Relaxed point defects in TiVC (I-42d)

Each is one defect in a periodic cell, named by the atoms that it adds and removes. Nearby atoms may have rearranged, and its site needn't be the most stable one. Unless it was free, the lattice is the bulk crystal's, which may come from another functional.

One interstitial Co atom (C24CoTi24V24), relaxed in PBEsol with the lattice free:
73
Lattice="6.8531 -6.853 0.0063 6.9017 6.9016 0.0416 -3.4189 -3.4273 9.0081" pbc="T T T"
C 5.043 -5.13 0.722
C 1.835 -1.734 0.727
Ti 7.146 -5.144 0.756
V 3.85 -1.724 0.751
Ti 6.617 -1.713 0.76
C 8.692 -1.679 0.774
V 10.696 -1.684 0.769
V 3.082 1.708 0.802
C 5.091 1.724 0.768
Ti 7.179 1.755 0.776
V 9.939 1.77 0.762
Ti 6.641 5.228 0.82
Ti 1.76 -3.156 2.244
V 1.969 -0.419 2.212
V 11.783 0.37 2.2
Ti 5.153 -3.719 2.251
Ti 8.68 -3.12 2.265
C 5.203 -1.634 2.271
C 12.019 -1.638 2.289
V 8.632 -0.344 2.284
V 5.182 0.382 2.274
C 8.614 1.667 2.287
Ti 5.16 3.149 2.272
C 1.639 1.616 2.354
Co 6.878 -6.368 2.994
C 5.293 -5.162 3.723
Ti 3.179 -5.148 3.746
V -0.347 -1.812 3.729
C 1.7 -1.737 3.751
Ti 3.776 -1.694 3.781
V 6.545 -1.727 3.783
C 8.559 -1.684 3.794
Ti 10.635 -1.665 3.811
Ti 3.187 1.72 3.774
C 5.278 1.737 3.786
V 7.292 1.787 3.795
V 7.298 -4.569 4.046
Ti 5.303 -6.549 5.232
C 1.752 -5.052 5.249
Ti 1.671 -0.233 5.223
V 5.108 -3.784 5.264
V 1.798 -3.04 5.27
V 8.839 -2.972 5.35
C -1.667 -1.784 5.252
C 5.195 -1.773 5.28
Ti 8.604 -0.229 5.281
Ti 5.239 0.314 5.287
V 5.163 3.098 5.29
C 8.689 -4.985 5.367
V 3.845 -8.49 6.763
V 3.104 -5.18 6.756
Ti 0.326 -5.106 6.753
C 5.111 -5.13 6.771
Ti 7.201 -5.057 6.827
Ti -0.241 -1.727 6.764
C 1.838 -1.664 6.754
Ti 6.639 -1.73 6.769
V 3.842 -1.63 6.773
C 8.734 -1.626 6.815
V 3.145 1.695 6.827
C 5.148 1.753 6.789
Ti -1.679 -3.707 8.249
C 5.188 -8.474 8.281
V 1.701 -7.203 8.254
V 5.219 -6.469 8.282
C 1.768 -5.199 8.256
Ti 5.162 -3.684 8.273
Ti 1.774 -3.119 8.261
Ti 8.656 -3.091 8.29
C 5.188 -1.603 8.268
V 1.737 -0.345 8.283
V 5.253 0.404 8.286
C 1.801 1.664 8.311
